Relaxed structures: I4/mmm OsAl2(001) on P21/c TaON(100)

5 cells of OsAl2(001) on 2 of TaON(100), with [120] along [011]; the film is strained by +3.9% and +1.1% in the plane and −1.5% along its normal. The learned potential PET-MAD placed the film on the substrate, for up to three pairs of terminations. DFT then relaxed up to 6 Å on each side of the interface, with the rest of the substrate held and the rest of the film rigid, and the same atoms of each slab alone.

The interface (60 Al, 32 N, 32 O, 30 Os and 32 Ta atoms), relaxed in r2SCAN+rVV10:
186
Lattice="5.0313 5.1739 0 -5.0313 5.1739 0 0 0 57.6" pbc="T T F"
O 1.349 2.797 6.923
O -3.862 5.383 6.924
O 1.169 5.383 6.924
O 1.348 7.971 6.923
Ta 0.358 3.987 8.069
Ta -2.874 6.575 8.066
Ta 2.157 6.575 8.066
Ta 0.358 9.161 8.069
N -1.252 2.757 8.659
N -1.264 5.346 8.656
N 3.767 5.346 8.656
N -1.252 7.931 8.659
N 1.22 2.645 9.412
N -3.737 5.233 9.411
N 1.295 5.233 9.411
N 1.22 7.819 9.412
Ta -0.277 1.399 10.026
Ta -2.238 3.986 10.024
Ta 2.793 3.986 10.024
Ta -0.277 6.573 10.026
O -1.636 2.288 11.151
O -0.88 4.875 11.15
O 4.152 4.875 11.15
O -1.636 7.462 11.151
O 0.858 1.373 11.804
O -3.372 3.96 11.803
O 1.659 3.96 11.803
O 0.857 6.547 11.804
Ta 0.225 4.829 12.908
Ta -2.74 7.416 12.908
Ta 2.291 7.416 12.908
Ta 0.225 10.003 12.908
N -1.226 3.582 13.639
N -1.29 6.169 13.639
N 3.742 6.169 13.639
N -1.226 8.756 13.639
N 1.226 3.473 14.198
N -3.742 6.06 14.198
N 1.29 6.06 14.198
N 1.226 8.647 14.198
Ta -0.225 2.226 14.93
Ta -2.291 4.813 14.93
Ta 2.74 4.813 14.93
Ta -0.225 7.4 14.93
O -1.652 3.083 16.054
O -0.864 5.67 16.054
O 4.168 5.67 16.054
O -1.652 8.257 16.054
O 0.864 2.208 16.672
O -3.379 4.795 16.672
O 1.652 4.795 16.672
O 0.864 7.382 16.672
Ta 0.225 0.478 17.796
Ta -2.74 3.065 17.796
Ta 2.291 3.065 17.796
Ta 0.225 5.652 17.796
N -1.29 1.818 18.527
N -1.226 4.405 18.527
N 3.805 4.405 18.527
N -1.29 6.992 18.527
N 1.29 1.709 19.086
N -3.805 4.296 19.086
N 1.226 4.296 19.086
N 1.29 6.883 19.086
Ta -0.225 3.049 19.818
Ta -2.291 5.636 19.818
Ta 2.74 5.636 19.818
Ta -0.225 8.223 19.818
O -0.862 1.342 20.935
O -1.656 3.898 20.926
O 3.386 3.914 20.966
O -0.89 6.513 20.967
O 0.903 3.029 21.574
O -3.39 5.596 21.553
O 1.631 5.6 21.574
O 0.848 8.192 21.553
Ta 0.252 1.356 22.67
Ta -2.727 3.886 22.651
Ta 2.301 3.917 22.732
Ta 0.236 6.486 22.692
N -1.25 2.667 23.345
N 3.812 5.275 23.322
N -1.217 5.2 23.371
N -1.283 7.804 23.605
N 1.325 7.733 23.923
N -3.753 5.176 24.013
N 1.28 5.185 24.047
N 1.245 2.585 24.081
Ta -0.228 3.965 24.65
Ta 2.811 6.509 24.61
Ta -2.366 6.421 24.701
Ta -0.172 9.129 24.657
O 3.436 4.925 25.845
O -1.263 2.595 25.892
O -0.856 5.455 25.9
O 0.535 8.535 26.222
Al 2.918 4.682 27.619
Al -0.259 5.651 27.643
Al -3.137 6.75 27.57
Al -1.174 2.575 27.708
Al 0.895 8.79 27.874
Os 0.853 3.618 29.021
Os -0.148 0.514 29.113
Os -2.176 4.644 29.143
Os 1.855 6.689 29.07
Os -1.173 7.739 29.119
Al 2.856 4.635 30.329
Al -0.138 5.667 30.341
Al -3.19 6.728 30.325
Al -1.162 2.584 30.355
Al 0.847 8.763 30.418
Al -0.163 0.512 31.778
Al 0.855 3.606 31.779
Al -2.162 4.654 31.781
Al 1.866 6.689 31.782
Al -1.18 7.734 31.779
Os -1.163 2.57 33.124
Os 2.862 4.639 33.124
Os -0.156 5.674 33.124
Os -3.175 6.709 33.124
Os 0.85 8.778 33.124
Al -0.157 0.5 34.452
Al 0.85 3.604 34.452
Al -2.169 4.639 34.452
Al 1.856 6.708 34.452
Al -1.163 7.743 34.452
Al -1.163 2.569 35.875
Al 2.862 4.639 35.875
Al -0.157 5.673 35.875
Al -3.176 6.708 35.875
Al 0.85 8.778 35.875
Os -0.156 0.5 37.205
Os 0.85 3.604 37.205
Os -2.169 4.639 37.205
Os 1.856 6.709 37.205
Os -1.163 7.744 37.205
Al -1.163 2.569 38.534
Al 2.862 4.639 38.534
Al -0.157 5.674 38.534
Al -3.175 6.708 38.534
Al 0.85 8.778 38.534
Al -0.157 0.5 39.957
Al 0.849 3.604 39.957
Al -2.169 4.639 39.957
Al 1.856 6.708 39.957
Al -1.163 7.743 39.957
Os -1.163 2.57 41.287
Os 2.862 4.639 41.287
Os -0.156 5.674 41.287
Os -3.175 6.709 41.287
Os 0.85 8.778 41.287
Al -0.157 0.5 42.615
Al 0.85 3.604 42.615
Al -2.169 4.639 42.615
Al 1.856 6.708 42.615
Al -1.163 7.743 42.615
Al -1.163 2.569 44.038
Al 2.862 4.639 44.038
Al -0.157 5.673 44.038
Al -3.176 6.708 44.038
Al 0.85 8.778 44.038
Os -0.156 0.5 45.368
Os 0.85 3.604 45.368
Os -2.169 4.639 45.368
Os 1.856 6.709 45.368
Os -1.163 7.744 45.368
Al -1.163 2.57 46.666
Al 2.862 4.639 46.666
Al -0.156 5.674 46.666
Al -3.175 6.709 46.666
Al 0.85 8.778 46.666
Al -0.155 0.5 48.09
Al 0.851 3.605 48.09
Al -2.167 4.64 48.09
Al 1.858 6.709 48.09
Al -1.161 7.744 48.09
Os -1.161 2.568 49.411
Os 2.865 4.638 49.411
Os -0.154 5.673 49.411
Os -3.173 6.707 49.411
Os 0.852 8.777 49.411
Al -0.155 0.501 50.678
Al 0.852 3.605 50.678
Al -2.167 4.64 50.678
Al 1.858 6.71 50.678
Al -1.161 7.744 50.678

The strained slab of I4/mmm OsAl2(001) alone (60 Al and 30 Os atoms), relaxed in r2SCAN+rVV10:
90
Lattice="5.0313 5.1739 0 -5.0313 5.1739 0 0 0 36" pbc="T T F"
Al -1.16 2.544 6.531
Al 2.865 4.614 6.531
Al -0.154 5.649 6.531
Al -3.172 6.684 6.531
Al 0.853 8.753 6.531
Os -0.154 0.475 7.822
Os 0.853 3.579 7.822
Os -2.166 4.614 7.822
Os 1.859 6.684 7.822
Os -1.16 7.718 7.822
Al -1.16 2.545 9.146
Al 2.865 4.614 9.146
Al -0.154 5.649 9.146
Al -3.173 6.684 9.146
Al 0.852 8.753 9.146
Al -0.154 0.475 10.555
Al 0.852 3.58 10.555
Al -2.167 4.614 10.555
Al 1.858 6.684 10.555
Al -1.161 7.719 10.554
Os -1.161 2.545 11.878
Os 2.864 4.615 11.878
Os -0.154 5.649 11.878
Os -3.173 6.684 11.878
Os 0.852 8.754 11.878
Al -0.155 0.475 13.206
Al 0.852 3.58 13.206
Al -2.167 4.614 13.206
Al 1.858 6.684 13.206
Al -1.161 7.719 13.206
Al -1.161 2.545 14.629
Al 2.864 4.614 14.629
Al -0.155 5.649 14.629
Al -3.174 6.684 14.629
Al 0.851 8.753 14.629
Os -0.154 0.475 15.959
Os 0.852 3.58 15.959
Os -2.167 4.615 15.959
Os 1.858 6.684 15.959
Os -1.161 7.719 15.959
Al -1.161 2.545 17.288
Al 2.864 4.614 17.288
Al -0.155 5.649 17.288
Al -3.174 6.684 17.288
Al 0.852 8.754 17.288
Al -0.155 0.475 18.711
Al 0.851 3.579 18.711
Al -2.167 4.614 18.711
Al 1.858 6.684 18.711
Al -1.161 7.718 18.711
Os -1.161 2.545 20.041
Os 2.864 4.615 20.041
Os -0.154 5.649 20.041
Os -3.173 6.684 20.041
Os 0.852 8.754 20.041
Al -0.155 0.475 21.369
Al 0.852 3.58 21.369
Al -2.167 4.614 21.369
Al 1.858 6.684 21.369
Al -1.161 7.719 21.369
Al -1.161 2.545 22.792
Al 2.864 4.614 22.792
Al -0.155 5.649 22.792
Al -3.174 6.684 22.792
Al 0.851 8.753 22.792
Os -0.154 0.475 24.122
Os 0.852 3.58 24.122
Os -2.167 4.615 24.122
Os 1.858 6.684 24.122
Os -1.161 7.719 24.122
Al -1.161 2.545 25.42
Al 2.864 4.614 25.42
Al -0.155 5.649 25.42
Al -3.173 6.684 25.42
Al 0.852 8.754 25.42
Al -0.153 0.476 26.844
Al 0.853 3.58 26.844
Al -2.165 4.615 26.844
Al 1.86 6.685 26.844
Al -1.159 7.719 26.844
Os -1.159 2.544 28.165
Os 2.866 4.613 28.165
Os -0.152 5.648 28.165
Os -3.171 6.683 28.165
Os 0.854 8.752 28.165
Al -0.153 0.476 29.432
Al 0.853 3.581 29.432
Al -2.165 4.615 29.432
Al 1.86 6.685 29.432
Al -1.159 7.72 29.432
